Relaxed structures from a DFT study of these cases:
- Mo(CO)6 adsorbed on a full inhibitor layer of methanesulfonic acid (bound by MeSO3H → CH3SO3* + ½ H2; 5.9 per nm²) on bare Mo(110)
- the reaction [CH3O3S]* + Mo(CO)6 → [CH3O3S]Mo(CO)5* + CO at a full inhibitor layer of methanesulfonic acid (bound by MeSO3H → CH3SO3* + ½ H2; 5.9 per nm²) on bare Mo(110)
- the reaction Mo(CO)6 → Mo(CO)5* + CO* at a full inhibitor layer of methanesulfonic acid (bound by MeSO3H → CH3SO3* + ½ H2; 5.9 per nm²) on bare Mo(110)
- Mo(CO)6 adsorbed on a full inhibitor layer of methanesulfonic acid (bound by MeSO3H → CH3SO3* + ½ H2; 5.9 per nm²), less one molecule per cell, on bare Mo(110)
- the reaction Mo(CO)6 → Mo(CO)5* + CO* at a full inhibitor layer of methanesulfonic acid (bound by MeSO3H → CH3SO3* + ½ H2; 5.9 per nm²), less one molecule per cell, on bare Mo(110)
- the reaction [CH3O3S]* + Mo(CO)6 → [CH3O3S]Mo(CO)5* + CO at a full inhibitor layer of methanesulfonic acid (bound by MeSO3H → CH3SO3* + ½ H2; 5.9 per nm²), less one molecule per cell, on bare Mo(110)

They can include metastable forms and reference structures, such as a clean host or a free molecule. Learned potentials proposed many of the starting structures, and made any amorphous part.

A slab (C8H24Mo88O24S8), relaxed in r2SCAN+rVV10 with the first 44 atoms held:
152
Lattice="12.9631 0 0 -6.1003 11.8623 0 0 0 25" pbc="T T F"
Mo 6.482 0 6
Mo 9.15 0.539 6
Mo 11.819 1.078 6
Mo 1.525 1.618 6
Mo 4.194 2.157 6
Mo 6.863 2.696 6
Mo 9.532 3.235 6
Mo -0.762 3.774 6
Mo 1.906 4.314 6
Mo 4.575 4.853 6
Mo 7.244 5.392 6
Mo -3.05 5.931 6
Mo -0.381 6.47 6
Mo 2.288 7.01 6
Mo 4.957 7.549 6
Mo 7.625 8.088 6
Mo -2.669 8.627 6
Mo 0 9.166 6
Mo 2.669 9.706 6
Mo 5.338 10.245 6
Mo -4.957 10.784 6
Mo -2.288 11.323 6
Mo 0 0 8.223
Mo 2.669 0.539 8.223
Mo 5.338 1.078 8.223
Mo 8.007 1.618 8.223
Mo 10.676 2.157 8.223
Mo 0.381 2.696 8.223
Mo 3.05 3.235 8.223
Mo 5.719 3.774 8.223
Mo 8.388 4.314 8.223
Mo -1.906 4.853 8.223
Mo 0.763 5.392 8.223
Mo 3.431 5.931 8.223
Mo 6.1 6.47 8.223
Mo 8.769 7.01 8.223
Mo -1.525 7.549 8.223
Mo 1.144 8.088 8.223
Mo 3.813 8.627 8.223
Mo 6.482 9.166 8.223
Mo -3.813 9.706 8.223
Mo -1.144 10.245 8.223
Mo 1.525 10.784 8.223
Mo 4.194 11.323 8.223
Mo 4.204 2.16 10.423
Mo 4.56 4.852 10.426
Mo 7.25 5.394 10.437
Mo 4.95 7.562 10.446
Mo -2.665 8.615 10.44
Mo -2.286 11.321 10.443
Mo 9.16 0.537 10.466
Mo 11.809 1.076 10.462
Mo 1.522 1.616 10.451
Mo 6.864 2.698 10.459
Mo 9.547 3.24 10.462
Mo -0.769 3.768 10.469
Mo 1.901 4.306 10.459
Mo -3.033 5.936 10.451
Mo -0.389 6.461 10.462
Mo 2.272 7.007 10.473
Mo 7.624 8.095 10.451
Mo -0.007 9.154 10.465
Mo 2.674 9.711 10.459
Mo 5.335 10.26 10.45
Mo -4.961 10.784 10.46
Mo 0.39 11.859 10.468
Mo 6.085 6.409 12.545
Mo 2.717 0.585 12.577
Mo 5.351 1.044 12.612
Mo 7.981 1.673 12.602
Mo 0.356 2.635 12.61
Mo 3.087 3.265 12.601
Mo 5.698 3.757 12.603
Mo 8.434 4.373 12.586
Mo 0.801 5.348 12.62
Mo 3.402 5.976 12.58
Mo 8.733 7.067 12.602
Mo 1.089 8.076 12.633
Mo 3.858 8.624 12.584
Mo 6.457 9.151 12.623
Mo -3.812 9.713 12.595
Mo -1.187 10.198 12.597
Mo 1.539 10.81 12.629
Mo -6.068 11.812 12.624
Mo 10.675 2.163 12.674
Mo -1.895 4.859 12.692
Mo -1.533 7.528 12.7
Mo 4.188 11.312 12.696
O 3.652 7.414 14.466
O 8.411 7.289 14.729
O 2.677 0.481 14.816
O 5.449 0.773 14.822
O 7.757 1.97 14.75
O 0.587 2.71 14.833
O 2.942 3.414 14.79
O 5.923 3.621 14.782
O 8.266 4.346 14.78
O 1.132 5.085 14.801
O 6.142 6.409 14.768
O -3.896 9.934 14.788
O -1.08 10.241 14.838
O 1.239 11.011 14.792
O -5.741 11.582 14.826
O 10.481 2.102 14.877
O -1.729 4.981 14.894
O -1.807 7.4 14.853
O 1.337 8.022 14.901
O 6.479 8.827 14.858
O 4.458 11.549 14.877
S 7.31 3.303 15.182
S 1.568 3.739 15.217
S 7.033 7.496 15.193
S -4.351 11.27 15.2
S -0.144 11.309 15.216
S 2.639 7.732 15.541
H 3.158 10.027 15.571
S 10.395 0.894 15.73
S -1.92 6.198 15.729
H -0.307 1.296 16.274
C 3.216 9.213 16.282
H 0.373 6.349 16.364
O 9.261 0.807 16.619
O -3.076 6.144 16.584
O 2.62 6.727 16.573
H 4.249 9.046 16.581
C 11.771 1.023 16.834
C 7.298 3.272 16.935
C -0.582 6.357 16.868
C 7.119 7.415 16.946
C 1.639 3.731 16.973
C -4.317 11.203 16.963
C -0.041 11.336 16.974
H 2.584 9.408 17.147
H 6.927 0.083 17.226
H 6.548 2.545 17.241
H 7.634 6.49 17.19
H 11.88 0.069 17.345
H 2.157 2.817 17.259
H 8.289 2.976 17.267
H 7.029 4.268 17.279
H 2.195 4.615 17.28
H 6.106 7.449 17.342
H 7.722 8.251 17.29
H 0.101 10.31 17.309
H -5.104 10.526 17.287
H -3.339 10.821 17.25
H 1.614 0.339 17.361
H 0.623 3.745 17.357
H -0.748 7.312 17.363
H -0.963 11.756 17.371
H 11.49 1.802 17.542
H -0.677 5.551 17.593

A slab (C14H24Mo89O30S8), relaxed in r2SCAN+rVV10 with the first 44 atoms held:
165
Lattice="12.9631 0 0 -6.1003 11.8623 0 0 0 30" pbc="T T F"
Mo 6.482 0 6
Mo 9.15 0.539 6
Mo 11.819 1.078 6
Mo 1.525 1.618 6
Mo 4.194 2.157 6
Mo 6.863 2.696 6
Mo 9.532 3.235 6
Mo -0.762 3.774 6
Mo 1.906 4.314 6
Mo 4.575 4.853 6
Mo 7.244 5.392 6
Mo -3.05 5.931 6
Mo -0.381 6.47 6
Mo 2.288 7.01 6
Mo 4.957 7.549 6
Mo 7.625 8.088 6
Mo -2.669 8.627 6
Mo 0 9.166 6
Mo 2.669 9.706 6
Mo 5.338 10.245 6
Mo -4.957 10.784 6
Mo -2.288 11.323 6
Mo 0 0 8.223
Mo 2.669 0.539 8.223
Mo 5.338 1.078 8.223
Mo 8.007 1.618 8.223
Mo 10.676 2.157 8.223
Mo 0.381 2.696 8.223
Mo 3.05 3.235 8.223
Mo 5.719 3.774 8.223
Mo 8.388 4.314 8.223
Mo -1.906 4.853 8.223
Mo 0.763 5.392 8.223
Mo 3.431 5.931 8.223
Mo 6.1 6.47 8.223
Mo 8.769 7.01 8.223
Mo -1.525 7.549 8.223
Mo 1.144 8.088 8.223
Mo 3.813 8.627 8.223
Mo 6.482 9.166 8.223
Mo -3.813 9.706 8.223
Mo -1.144 10.245 8.223
Mo 1.525 10.784 8.223
Mo 4.194 11.323 8.223
Mo 1.521 1.614 10.448
Mo 4.203 2.16 10.423
Mo 4.558 4.85 10.422
Mo 7.243 5.393 10.443
Mo 4.951 7.55 10.44
Mo 7.627 8.087 10.449
Mo -2.665 8.612 10.442
Mo 2.678 9.719 10.449
Mo 5.341 10.26 10.437
Mo -2.281 11.321 10.443
Mo 9.162 0.546 10.459
Mo 11.807 1.076 10.458
Mo 6.862 2.7 10.461
Mo 9.542 3.242 10.467
Mo -0.773 3.77 10.474
Mo 1.902 4.311 10.467
Mo -3.033 5.931 10.459
Mo -0.387 6.463 10.467
Mo 2.274 7.01 10.475
Mo -0.003 9.153 10.459
Mo -4.957 10.784 10.454
Mo 0.391 11.861 10.467
Mo 2.728 0.576 12.576
Mo 5.352 1.039 12.62
Mo 7.98 1.679 12.604
Mo 0.349 2.617 12.599
Mo 3.078 3.254 12.605
Mo 5.688 3.755 12.61
Mo 8.411 4.386 12.598
Mo 0.779 5.331 12.632
Mo 3.409 5.966 12.624
Mo 6.035 6.424 12.567
Mo 8.733 7.051 12.602
Mo 1.136 8.056 12.625
Mo 3.857 8.691 12.572
Mo 6.487 9.154 12.598
Mo -3.805 9.71 12.59
Mo -1.169 10.186 12.597
Mo 1.541 10.818 12.61
Mo -6.068 11.804 12.622
Mo 10.666 2.163 12.693
Mo -1.908 4.869 12.695
Mo -1.539 7.54 12.686
Mo 4.201 11.35 12.69
O 7.759 1.982 14.74
O 8.413 7.213 14.744
O 2.69 0.473 14.809
O 5.488 0.738 14.825
O 0.553 2.584 14.823
O 2.884 3.366 14.794
O 5.904 3.614 14.783
O 8.235 4.362 14.809
O 0.995 4.964 14.821
O 6.081 6.502 14.791
O 1.482 7.984 14.835
O 3.822 8.68 14.777
O 6.589 8.891 14.79
O -3.859 9.928 14.778
O -1.036 10.21 14.831
O 1.285 10.973 14.783
O -5.722 11.563 14.806
O 10.491 2.046 14.89
O 3.3 6.292 14.858
O -1.89 7.508 14.873
O 4.359 11.486 14.862
O -1.886 5.088 15.042
S 7.291 3.301 15.19
S 1.5 3.639 15.214
S 7.046 7.543 15.175
S 2.872 7.654 15.22
S -4.333 11.259 15.196
S -0.095 11.274 15.217
S 10.353 0.826 15.73
S -1.87 6.352 15.792
H 0.435 6.554 15.947
H -0.353 1.187 16.288
O 9.215 0.795 16.617
C -0.363 6.549 16.669
C 11.735 0.858 16.831
C 7.253 3.243 16.939
O -2.894 6.42 16.851
C 7.125 7.558 16.923
C 1.564 3.614 16.974
C 2.898 7.729 16.981
C -4.308 11.189 16.956
C 0.009 11.294 16.972
H 6.969 0.051 17.228
H 6.593 2.427 17.226
H 7.348 6.546 17.249
H -0.439 7.519 17.157
H 7.95 8.21 17.195
H 5.758 11.717 17.231
H 2.067 2.693 17.26
H 8.265 3.066 17.295
H 6.852 4.191 17.285
H 2.148 4.471 17.303
H 3.895 7.447 17.311
H 6.18 7.92 17.321
H 2.666 8.755 17.265
H 0.178 10.272 17.309
H -5.072 10.487 17.281
H -3.321 10.838 17.251
H 1.588 0.316 17.359
H 0.55 3.641 17.366
H -0.256 5.753 17.401
H 2.155 7.044 17.383
H -0.919 11.693 17.375
H 11.465 1.551 17.625
C -1.995 4.476 19.118
C 3.012 10.883 19.061
O -1.461 3.46 19.151
Mo -2.877 6.317 19.203
O 4.094 11.04 19.334
C 8.225 5.492 19.363
C -3.68 8.181 19.401
C -1.065 7.17 19.548
O -4.106 9.228 19.604
O 7.201 5.067 19.666
O -0.073 7.635 19.896
C -2.921 6.158 21.146
O -2.942 6.064 22.295

A slab (C13H24Mo89O29S8), relaxed in r2SCAN+rVV10 with the first 44 atoms held:
163
Lattice="12.9631 0 0 -6.1003 11.8623 0 0 0 30" pbc="T T F"
Mo 6.482 0 6
Mo 9.15 0.539 6
Mo 11.819 1.078 6
Mo 1.525 1.618 6
Mo 4.194 2.157 6
Mo 6.863 2.696 6
Mo 9.532 3.235 6
Mo -0.762 3.774 6
Mo 1.906 4.314 6
Mo 4.575 4.853 6
Mo 7.244 5.392 6
Mo -3.05 5.931 6
Mo -0.381 6.47 6
Mo 2.288 7.01 6
Mo 4.957 7.549 6
Mo 7.625 8.088 6
Mo -2.669 8.627 6
Mo 0 9.166 6
Mo 2.669 9.706 6
Mo 5.338 10.245 6
Mo -4.957 10.784 6
Mo -2.288 11.323 6
Mo 0 0 8.223
Mo 2.669 0.539 8.223
Mo 5.338 1.078 8.223
Mo 8.007 1.618 8.223
Mo 10.676 2.157 8.223
Mo 0.381 2.696 8.223
Mo 3.05 3.235 8.223
Mo 5.719 3.774 8.223
Mo 8.388 4.314 8.223
Mo -1.906 4.853 8.223
Mo 0.763 5.392 8.223
Mo 3.431 5.931 8.223
Mo 6.1 6.47 8.223
Mo 8.769 7.01 8.223
Mo -1.525 7.549 8.223
Mo 1.144 8.088 8.223
Mo 3.813 8.627 8.223
Mo 6.482 9.166 8.223
Mo -3.813 9.706 8.223
Mo -1.144 10.245 8.223
Mo 1.525 10.784 8.223
Mo 4.194 11.323 8.223
Mo 1.521 1.614 10.448
Mo 4.203 2.16 10.424
Mo 4.558 4.85 10.422
Mo 7.243 5.393 10.443
Mo 4.951 7.55 10.438
Mo 7.627 8.087 10.449
Mo -2.664 8.612 10.442
Mo 2.678 9.719 10.449
Mo 5.341 10.26 10.437
Mo -2.281 11.32 10.443
Mo 9.162 0.547 10.459
Mo 11.807 1.076 10.458
Mo 6.862 2.701 10.461
Mo 9.542 3.242 10.467
Mo -0.774 3.77 10.474
Mo 1.901 4.311 10.467
Mo -3.033 5.93 10.459
Mo -0.387 6.464 10.467
Mo 2.274 7.01 10.475
Mo -0.003 9.153 10.46
Mo -4.957 10.784 10.454
Mo 0.391 11.861 10.467
Mo 2.728 0.576 12.576
Mo 5.352 1.039 12.62
Mo 7.979 1.679 12.603
Mo 0.348 2.616 12.6
Mo 3.078 3.254 12.605
Mo 5.687 3.755 12.61
Mo 8.411 4.386 12.598
Mo 0.779 5.331 12.632
Mo 3.409 5.966 12.624
Mo 6.035 6.424 12.567
Mo 8.733 7.051 12.601
Mo 1.136 8.057 12.626
Mo 3.858 8.691 12.571
Mo 6.487 9.154 12.598
Mo -3.805 9.71 12.59
Mo -1.169 10.186 12.597
Mo 1.542 10.818 12.609
Mo -6.068 11.804 12.623
Mo 10.666 2.163 12.695
Mo -1.909 4.868 12.695
Mo -1.539 7.54 12.686
Mo 4.201 11.349 12.691
O 7.757 1.984 14.737
O 8.414 7.212 14.743
O 2.691 0.473 14.809
O 5.49 0.737 14.829
O 0.552 2.583 14.825
O 2.883 3.365 14.794
O 5.902 3.616 14.782
O 8.234 4.364 14.808
O 0.994 4.962 14.819
O 6.081 6.501 14.791
O 1.486 7.988 14.84
O 3.827 8.679 14.774
O 6.591 8.89 14.789
O -3.86 9.929 14.778
O -1.035 10.209 14.833
O 1.286 10.971 14.78
O -5.722 11.564 14.808
O 10.49 2.042 14.89
O 3.3 6.292 14.859
O -1.886 7.511 14.873
O 4.361 11.482 14.861
O -1.887 5.09 15.045
S 7.289 3.302 15.189
S 1.499 3.637 15.214
S 7.047 7.542 15.174
S 2.877 7.656 15.221
S -4.333 11.259 15.196
S -0.092 11.273 15.217
S 10.344 0.821 15.73
S -1.868 6.356 15.792
H 0.438 6.547 15.946
H -0.36 1.159 16.302
O 9.2 0.789 16.607
C -0.36 6.551 16.669
C 11.716 0.857 16.842
C 7.251 3.242 16.938
O -2.892 6.428 16.852
C 7.126 7.556 16.922
C 1.565 3.617 16.974
C 2.915 7.733 16.983
C -4.308 11.19 16.956
C 0.019 11.288 16.973
H -0.432 7.525 17.149
H 6.987 0.036 17.225
H 6.592 2.426 17.223
H 7.353 6.545 17.248
H 7.949 8.211 17.193
H 2.069 2.697 17.262
H 8.263 3.064 17.294
H 6.85 4.19 17.285
H 2.15 4.476 17.3
H 3.9 7.4 17.305
H 6.18 7.915 17.32
H 2.741 8.769 17.267
H 0.172 10.262 17.303
H -5.075 10.49 17.28
H -3.323 10.836 17.252
H 5.718 11.723 17.268
H 1.591 0.317 17.359
H 0.552 3.644 17.367
H -0.256 5.761 17.407
H 2.143 7.085 17.39
H -0.903 11.698 17.381
H 11.449 1.574 17.615
C -1.96 4.51 19.121
O -1.407 3.504 19.156
Mo -2.875 6.336 19.203
C 8.242 5.479 19.367
C -3.713 8.184 19.401
C -1.08 7.231 19.535
O -4.159 9.222 19.61
O 7.224 5.041 19.672
O -0.1 7.728 19.872
C -2.907 6.192 21.148
O -2.924 6.097 22.297
